Relaxed structures from a DFT study of HfCp2Cl2 adsorbed on hydroxylated anatase TiO2(001), with 4.7 terminal OH per nm²

They can include metastable forms and reference structures, such as a clean host or a free molecule. Learned potentials proposed many of the starting structures, and made any amorphous part.

A slab (C10Cl2H22HfO78Ti36), relaxed in r2SCAN+rVV10 with the first 63 atoms held:
149
Lattice="11.3252 0 0 0 11.3252 0 0 0 33" pbc="T T F"
H 8.209 0.358 5
H 1.219 0.565 5.51
H 5.074 3.08 5.616
O 7.602 0.597 5.709
H 11.316 2.146 5.725
O 0.296 0.587 5.818
O 3.492 0.589 5.821
H 3.692 1.567 5.768
H 7.426 2.144 5.76
O 11.254 3.138 5.788
O 4.137 3.077 5.883
O 7.269 3.125 5.881
O 0.017 5.879 6.621
O 3.733 5.895 6.627
O 7.56 5.909 6.598
O 11.28 9.149 6.622
O 3.805 9.166 6.598
O 7.571 9.197 6.658
Ti 11.31 4.165 7.205
Ti 3.755 10.856 7.22
Ti 7.536 10.867 7.233
Ti 3.772 4.221 7.28
Ti 7.527 4.213 7.252
Ti 11.322 10.812 7.269
Ti -0.001 7.499 7.414
Ti 3.772 7.538 7.405
Ti 7.549 7.511 7.417
O 9.453 11.131 7.65
O 5.666 11.151 7.643
O 1.909 3.917 7.657
O 9.411 4.004 7.693
O 5.644 4.198 7.778
O 5.663 7.532 7.775
O 9.434 7.519 7.785
O 1.884 7.566 7.78
O 1.871 10.9 7.752
O 3.765 3.738 9.233
O 7.541 3.722 9.218
O 11.323 3.737 9.187
O 7.551 11.246 9.197
O 11.315 11.25 9.237
O 3.781 11.277 9.204
O 3.774 7.502 9.328
O 7.546 7.479 9.333
O 11.324 7.494 9.337
Ti 1.874 3.714 9.639
Ti 9.431 3.734 9.633
Ti 5.655 11.305 9.639
Ti 9.438 11.298 9.65
Ti 5.659 3.75 9.663
Ti 1.887 7.501 9.727
Ti 5.658 7.518 9.728
Ti 9.437 7.51 9.728
Ti 1.89 11.271 9.658
O 1.877 1.839 10.058
O 5.665 1.846 10.059
O 9.434 1.844 10.06
O 1.883 5.615 10.093
O 5.657 5.631 10.125
O 9.435 5.617 10.103
O 1.894 9.389 10.119
O 5.66 9.404 10.093
O 9.427 9.398 10.096
O 5.655 11.295 11.622
O 9.441 11.288 11.629
O 1.884 3.722 11.672
O 5.663 3.727 11.692
O 9.424 3.724 11.682
O 1.886 7.51 11.672
O 5.654 7.52 11.695
O 9.435 7.506 11.688
O 1.885 11.29 11.653
Ti 1.889 9.412 12.036
Ti 5.652 9.417 12.025
Ti 9.439 9.409 12.024
Ti 5.654 1.845 12.099
Ti 1.889 1.857 12.107
Ti 9.439 1.853 12.096
Ti 1.882 5.607 12.098
Ti 5.66 5.597 12.122
Ti 9.43 5.592 12.127
O 0 9.381 12.428
O 3.771 9.414 12.433
O 7.547 9.399 12.411
O 3.77 1.832 12.546
O 7.551 1.822 12.52
O 11.323 1.826 12.531
O 3.774 5.615 12.532
O 11.32 5.588 12.548
O 7.537 5.623 12.577
O 5.676 1.577 14.036
O 9.436 1.595 14.048
O 1.895 6.024 13.999
O 1.884 9.42 13.994
O 9.434 9.432 13.974
O 5.664 9.467 13.977
O 1.871 1.666 14.074
O 5.627 5.829 14.104
O 9.441 5.86 14.077
Ti 0.003 9.385 14.343
Ti 7.544 9.403 14.321
Ti 3.772 9.437 14.357
Ti 0.004 1.403 14.511
Ti 3.778 1.429 14.543
Ti 7.545 1.39 14.489
Ti 0.006 6.067 14.512
Ti 3.767 6.113 14.491
Ti 7.546 6.069 14.552
O 3.808 7.791 15.134
O 7.53 7.793 15.144
O 11.306 7.772 15.14
O 7.577 11.053 15.141
O 11.317 11.062 15.119
O 3.763 11.056 15.169
O 0.229 4.995 15.902
O 3.447 5.006 15.928
O 11.247 2.448 16.023
O 3.859 2.462 15.956
O 7.526 2.483 15.955
H 3.8 3.454 16.026
H 0.083 4.013 16.016
H 7.5 4.066 16.044
O 7.539 5.062 15.987
H 2.514 5.004 16.203
H 9.469 9.871 16.455
H 10.735 2.133 16.788
H 8 2.175 16.756
H 6.409 9.381 17.179
H 6.276 0.721 17.442
C 9.697 9.498 17.442
H 8.246 7.839 17.718
C 9.035 8.454 18.121
C 6.353 9.929 18.107
H 0.048 10.829 18.066
C 6.276 0.003 18.248
C 10.702 10.018 18.302
Cl 9.161 1.446 18.357
Hf 8.456 10.582 19.267
C 9.582 8.371 19.423
C 6.322 9.355 19.408
C 10.632 9.323 19.519
C 6.206 0.302 19.631
H 6.351 8.3 19.636
H 6.175 1.29 20.064
H 9.279 7.685 20.2
C 6.208 10.408 20.342
H 11.231 9.513 20.394
H 6.187 10.303 21.415
Cl 9.014 11.083 21.533

A slab (C10Cl2H22HfO78Ti36), relaxed in r2SCAN+rVV10 with the first 63 atoms held:
149
Lattice="11.3252 0 0 0 11.3252 0 0 0 33" pbc="T T F"
H 8.209 0.358 5
H 1.219 0.565 5.51
H 5.074 3.08 5.616
O 7.602 0.597 5.709
H 11.316 2.146 5.725
O 0.296 0.587 5.818
O 3.492 0.589 5.821
H 3.692 1.567 5.768
H 7.426 2.144 5.76
O 11.254 3.138 5.788
O 4.137 3.077 5.883
O 7.269 3.125 5.881
O 0.017 5.879 6.621
O 3.733 5.895 6.627
O 7.56 5.909 6.598
O 11.28 9.149 6.622
O 3.805 9.166 6.598
O 7.571 9.197 6.658
Ti 11.31 4.165 7.205
Ti 3.755 10.856 7.22
Ti 7.536 10.867 7.233
Ti 3.772 4.221 7.28
Ti 7.527 4.213 7.252
Ti 11.322 10.812 7.269
Ti -0.001 7.499 7.414
Ti 3.772 7.538 7.405
Ti 7.549 7.511 7.417
O 9.453 11.131 7.65
O 5.666 11.151 7.643
O 1.909 3.917 7.657
O 9.411 4.004 7.693
O 5.644 4.198 7.778
O 5.663 7.532 7.775
O 9.434 7.519 7.785
O 1.884 7.566 7.78
O 1.871 10.9 7.752
O 3.765 3.738 9.233
O 7.541 3.722 9.218
O 11.323 3.737 9.187
O 7.551 11.246 9.197
O 11.315 11.25 9.237
O 3.781 11.277 9.204
O 3.774 7.502 9.328
O 7.546 7.479 9.333
O 11.324 7.494 9.337
Ti 1.874 3.714 9.639
Ti 9.431 3.734 9.633
Ti 5.655 11.305 9.639
Ti 9.438 11.298 9.65
Ti 5.659 3.75 9.663
Ti 1.887 7.501 9.727
Ti 5.658 7.518 9.728
Ti 9.437 7.51 9.728
Ti 1.89 11.271 9.658
O 1.877 1.839 10.058
O 5.665 1.846 10.059
O 9.434 1.844 10.06
O 1.883 5.615 10.093
O 5.657 5.631 10.125
O 9.435 5.617 10.103
O 1.894 9.389 10.119
O 5.66 9.404 10.093
O 9.427 9.398 10.096
O 5.653 11.295 11.623
O 9.441 11.287 11.627
O 1.88 3.723 11.672
O 5.662 3.727 11.691
O 9.426 3.724 11.683
O 1.883 7.51 11.674
O 5.655 7.52 11.695
O 9.431 7.506 11.689
O 1.883 11.29 11.652
Ti 1.884 9.411 12.039
Ti 5.656 9.417 12.03
Ti 9.433 9.408 12.028
Ti 5.653 1.846 12.096
Ti 9.44 1.85 12.093
Ti 1.887 1.854 12.104
Ti 1.881 5.606 12.097
Ti 5.656 5.598 12.119
Ti 9.431 5.591 12.125
O 3.77 9.418 12.432
O 7.546 9.406 12.424
O 11.321 9.388 12.432
O 3.769 1.834 12.544
O 7.55 1.816 12.51
O 11.323 1.825 12.529
O 3.772 5.621 12.527
O 11.319 5.6 12.547
O 7.536 5.625 12.572
O 5.676 1.587 14.034
O 9.437 1.576 14.038
O 1.895 5.998 14.006
O 1.881 9.416 13.994
O 9.431 9.423 13.979
O 5.662 9.454 13.979
O 1.87 1.66 14.07
O 5.624 5.82 14.1
O 9.441 5.84 14.08
Ti 7.546 9.396 14.343
Ti 11.319 9.39 14.348
Ti 3.771 9.438 14.352
Ti 0.002 1.396 14.508
Ti 3.776 1.432 14.538
Ti 7.542 1.375 14.473
Ti 0.005 6.072 14.513
Ti 3.768 6.111 14.488
Ti 7.544 6.061 14.541
O 3.797 7.786 15.124
O 7.532 7.77 15.135
O 11.301 7.771 15.146
O 7.566 11.05 15.142
O 11.314 11.059 15.126
O 3.762 11.059 15.159
O 3.853 2.472 15.948
O 7.57 2.487 15.925
O 0.221 5.004 15.914
O 11.246 2.467 16.003
H 3.789 3.464 16.02
H 0.114 4.01 15.985
H 7.524 4.036 15.981
O 3.475 5.02 15.952
O 7.52 5.038 15.978
H 2.548 5.034 16.246
H 8.095 2.182 16.696
H 10.743 2.18 16.786
H 9.599 4.693 17.483
H 5.927 4.124 17.744
H 6.223 1.475 17.99
Cl 9.198 1.63 18.39
C 9.432 4.885 18.532
H 7.539 6.025 18.486
C 5.934 3.569 18.67
C 6.083 2.169 18.803
C 8.341 5.595 19.065
H 11.169 3.897 19.526
C 10.267 4.483 19.608
Hf 8.087 3.268 19.882
C 5.759 4.108 19.972
C 6.039 1.846 20.174
H 5.597 5.148 20.208
C 8.485 5.62 20.479
H 6.173 0.865 20.602
C 9.694 4.957 20.803
C 5.83 3.046 20.899
H 7.818 6.095 21.182
H 10.074 4.79 21.797
Cl 8.757 2.204 21.916
H 5.768 3.131 21.973

A slab (C10Cl2H22HfO78Ti36), relaxed in r2SCAN+rVV10 with the first 63 atoms held:
149
Lattice="11.3252 0 0 0 11.3252 0 0 0 33" pbc="T T F"
H 8.209 0.358 5
H 1.219 0.565 5.51
H 5.074 3.08 5.616
O 7.602 0.597 5.709
H 11.316 2.146 5.725
O 0.296 0.587 5.818
O 3.492 0.589 5.821
H 3.692 1.567 5.768
H 7.426 2.144 5.76
O 11.254 3.138 5.788
O 4.137 3.077 5.883
O 7.269 3.125 5.881
O 0.017 5.879 6.621
O 3.733 5.895 6.627
O 7.56 5.909 6.598
O 11.28 9.149 6.622
O 3.805 9.166 6.598
O 7.571 9.197 6.658
Ti 11.31 4.165 7.205
Ti 3.755 10.856 7.22
Ti 7.536 10.867 7.233
Ti 3.772 4.221 7.28
Ti 7.527 4.213 7.252
Ti 11.322 10.812 7.269
Ti -0.001 7.499 7.414
Ti 3.772 7.538 7.405
Ti 7.549 7.511 7.417
O 9.453 11.131 7.65
O 5.666 11.151 7.643
O 1.909 3.917 7.657
O 9.411 4.004 7.693
O 5.644 4.198 7.778
O 5.663 7.532 7.775
O 9.434 7.519 7.785
O 1.884 7.566 7.78
O 1.871 10.9 7.752
O 3.765 3.738 9.233
O 7.541 3.722 9.218
O 11.323 3.737 9.187
O 7.551 11.246 9.197
O 11.315 11.25 9.237
O 3.781 11.277 9.204
O 3.774 7.502 9.328
O 7.546 7.479 9.333
O 11.324 7.494 9.337
Ti 1.874 3.714 9.639
Ti 9.431 3.734 9.633
Ti 5.655 11.305 9.639
Ti 9.438 11.298 9.65
Ti 5.659 3.75 9.663
Ti 1.887 7.501 9.727
Ti 5.658 7.518 9.728
Ti 9.437 7.51 9.728
Ti 1.89 11.271 9.658
O 1.877 1.839 10.058
O 5.665 1.846 10.059
O 9.434 1.844 10.06
O 1.883 5.615 10.093
O 5.657 5.631 10.125
O 9.435 5.617 10.103
O 1.894 9.389 10.119
O 5.66 9.404 10.093
O 9.427 9.398 10.096
O 5.657 11.287 11.614
O 9.439 11.294 11.638
O 1.868 3.721 11.67
O 5.647 3.724 11.688
O 9.439 3.724 11.675
O 1.883 7.511 11.677
O 5.664 7.518 11.699
O 9.427 7.508 11.687
O 1.871 11.29 11.656
Ti 1.883 9.411 12.044
Ti 5.668 9.41 12.041
Ti 9.434 9.414 12.028
Ti 5.642 1.834 12.08
Ti 1.879 1.857 12.103
Ti 9.43 1.865 12.095
Ti 1.877 5.606 12.094
Ti 5.659 5.589 12.117
Ti 9.431 5.599 12.12
O 3.773 9.419 12.436
O 7.554 9.405 12.443
O 11.321 9.378 12.443
O 3.75 1.824 12.522
O 7.549 1.828 12.495
O 11.312 1.808 12.547
O 3.771 5.631 12.518
O 11.319 5.606 12.534
O 7.537 5.605 12.557
O 5.654 1.529 13.98
O 1.893 5.96 14.008
O 1.881 9.42 14.001
O 5.666 9.45 13.987
O 9.438 9.428 13.979
O 1.877 1.732 14.091
O 9.412 1.726 14.09
O 5.623 5.75 14.108
O 9.445 5.841 14.066
Ti 3.783 9.431 14.349
Ti 7.576 9.401 14.368
Ti 11.321 9.395 14.36
Ti 0.001 1.444 14.52
Ti 3.779 1.432 14.519
Ti 7.536 1.435 14.462
Ti 7.548 6.026 14.533
Ti 0.006 6.066 14.507
Ti 3.77 6.086 14.478
O 7.489 7.732 15.081
O 3.803 7.764 15.099
O 11.314 7.765 15.132
O 3.751 11.068 15.144
O 7.515 11.098 15.061
O 11.316 11.104 15.081
O 4.037 2.482 15.93
O 7.196 2.519 15.923
O 0.177 5.023 15.928
O 3.476 4.99 15.944
H 3.861 3.465 15.994
O 7.583 5.056 16.009
O 11.284 2.467 16.063
H 0.055 4.04 16.057
H 7.515 4.061 16.052
H 6.261 2.493 16.194
H 2.553 5.004 16.247
H 10.89 2.096 16.86
H 6.161 9.893 16.854
H 5.906 7.211 17.099
Cl 9.1 9.595 17.235
H 9.645 6.539 17.293
C 5.976 9.341 17.763
C 5.853 7.936 17.897
C 9.398 6.606 18.34
H 7.499 5.479 18.448
C 8.258 6.053 18.954
C 5.869 9.92 19.041
Hf 7.96 8.51 19.087
H 11.046 7.861 19.162
C 10.142 7.295 19.331
C 5.625 7.657 19.267
H 5.977 10.967 19.276
H 5.47 6.678 19.692
C 5.653 8.876 19.976
C 8.29 6.405 20.332
C 9.471 7.149 20.561
Cl 8.564 10.123 20.756
H 5.55 8.997 21.044
H 7.563 6.127 21.079
H 9.77 7.582 21.502

A slab (C10Cl2H22HfO78Ti36), relaxed in r2SCAN+rVV10 with the first 63 atoms held:
149
Lattice="11.3252 0 0 0 11.3252 0 0 0 33" pbc="T T F"
H 8.209 0.358 5
H 1.219 0.565 5.51
H 5.074 3.08 5.616
O 7.602 0.597 5.709
H 11.316 2.146 5.725
O 0.296 0.587 5.818
O 3.492 0.589 5.821
H 3.692 1.567 5.768
H 7.426 2.144 5.76
O 11.254 3.138 5.788
O 4.137 3.077 5.883
O 7.269 3.125 5.881
O 0.017 5.879 6.621
O 3.733 5.895 6.627
O 7.56 5.909 6.598
O 11.28 9.149 6.622
O 3.805 9.166 6.598
O 7.571 9.197 6.658
Ti 11.31 4.165 7.205
Ti 3.755 10.856 7.22
Ti 7.536 10.867 7.233
Ti 3.772 4.221 7.28
Ti 7.527 4.213 7.252
Ti 11.322 10.812 7.269
Ti -0.001 7.499 7.414
Ti 3.772 7.538 7.405
Ti 7.549 7.511 7.417
O 9.453 11.131 7.65
O 5.666 11.151 7.643
O 1.909 3.917 7.657
O 9.411 4.004 7.693
O 5.644 4.198 7.778
O 5.663 7.532 7.775
O 9.434 7.519 7.785
O 1.884 7.566 7.78
O 1.871 10.9 7.752
O 3.765 3.738 9.233
O 7.541 3.722 9.218
O 11.323 3.737 9.187
O 7.551 11.246 9.197
O 11.315 11.25 9.237
O 3.781 11.277 9.204
O 3.774 7.502 9.328
O 7.546 7.479 9.333
O 11.324 7.494 9.337
Ti 1.874 3.714 9.639
Ti 9.431 3.734 9.633
Ti 5.655 11.305 9.639
Ti 9.438 11.298 9.65
Ti 5.659 3.75 9.663
Ti 1.887 7.501 9.727
Ti 5.658 7.518 9.728
Ti 9.437 7.51 9.728
Ti 1.89 11.271 9.658
O 1.877 1.839 10.058
O 5.665 1.846 10.059
O 9.434 1.844 10.06
O 1.883 5.615 10.093
O 5.657 5.631 10.125
O 9.435 5.617 10.103
O 1.894 9.389 10.119
O 5.66 9.404 10.093
O 9.427 9.398 10.096
O 5.659 11.287 11.613
O 9.443 11.294 11.638
O 1.874 3.722 11.669
O 5.653 3.724 11.688
O 9.439 3.725 11.675
O 1.888 7.511 11.674
O 5.664 7.518 11.699
O 9.431 7.508 11.687
O 1.872 11.29 11.657
Ti 1.885 9.412 12.045
Ti 5.669 9.411 12.04
Ti 9.437 9.414 12.028
Ti 5.645 1.834 12.08
Ti 1.882 1.859 12.103
Ti 9.434 1.865 12.095
Ti 1.883 5.609 12.093
Ti 5.663 5.59 12.118
Ti 9.434 5.599 12.121
O 3.774 9.418 12.438
O 7.555 9.404 12.439
O 11.324 9.374 12.444
O 3.754 1.824 12.521
O 7.552 1.826 12.494
O 11.315 1.811 12.545
O 3.776 5.627 12.522
O 11.323 5.601 12.534
O 7.54 5.609 12.562
O 5.657 1.527 13.978
O 1.898 5.988 14.001
O 1.883 9.413 14.002
O 5.668 9.45 13.986
O 9.44 9.429 13.976
O 1.881 1.741 14.091
O 9.415 1.729 14.089
O 5.628 5.762 14.11
O 9.448 5.846 14.068
Ti 3.783 9.431 14.351
Ti 7.575 9.406 14.363
Ti 11.32 9.393 14.363
Ti 0.005 1.448 14.52
Ti 3.782 1.434 14.517
Ti 7.539 1.437 14.461
Ti 7.551 6.037 14.539
Ti 0.013 6.066 14.503
Ti 3.773 6.093 14.481
O 7.501 7.743 15.096
O 3.812 7.77 15.111
O 11.313 7.764 15.138
O 0.002 11.108 15.071
O 3.751 11.07 15.143
O 7.519 11.098 15.06
O 4.045 2.485 15.927
O 7.196 2.527 15.916
O 0.205 5.008 15.909
O 3.457 4.988 15.932
H 3.858 3.466 15.992
O 7.587 5.067 16.014
O 11.283 2.462 16.07
H 0.067 4.029 16.052
H 7.522 4.072 16.056
H 6.258 2.506 16.181
H 2.528 4.993 16.218
H 10.892 2.088 16.868
H 6.257 9.94 16.926
H 9.636 6.591 17.147
H 6.009 7.263 17.204
Cl 9.204 9.7 17.222
C 6.111 9.397 17.848
C 5.991 7.994 17.998
C 9.493 6.656 18.213
H 7.611 5.535 18.504
C 8.417 6.107 18.934
H 11.226 7.892 18.872
C 10.338 7.336 19.128
Hf 8.149 8.568 19.092
C 6.062 9.987 19.125
H 6.179 11.036 19.345
C 5.824 7.727 19.382
H 5.687 6.752 19.823
C 5.883 8.952 20.077
C 8.581 6.462 20.302
C 9.786 7.195 20.416
Cl 8.819 10.136 20.779
H 7.926 6.191 21.115
H 5.828 9.083 21.147
H 10.177 7.627 21.323

The free adsorbate (C10Cl2H10Hf), relaxed in r2SCAN+rVV10:
23
C10Cl2H10Hf
Hf 0.26 0.599 0.193
C -1.908 0.259 1.412
C -2.004 1.528 0.789
C -2.02 1.327 -0.606
C -1.895 -0.057 -0.854
C -1.842 -0.721 0.403
H -1.851 0.082 2.474
H -2.023 2.48 1.295
H -2.055 2.101 -1.354
H -1.872 -0.527 -1.825
H -1.764 -1.785 0.557
C 2.346 -0.755 0.641
C 1.269 -1.656 0.464
C 0.853 -1.572 -0.889
C 1.637 -0.589 -1.525
C 2.563 -0.086 -0.575
H 2.864 -0.569 1.567
H 0.859 -2.311 1.218
H 0.065 -2.148 -1.347
H 1.539 -0.258 -2.548
H 3.275 0.705 -0.748
Cl 0.809 2.542 -1.098
Cl 0.896 1.411 2.354
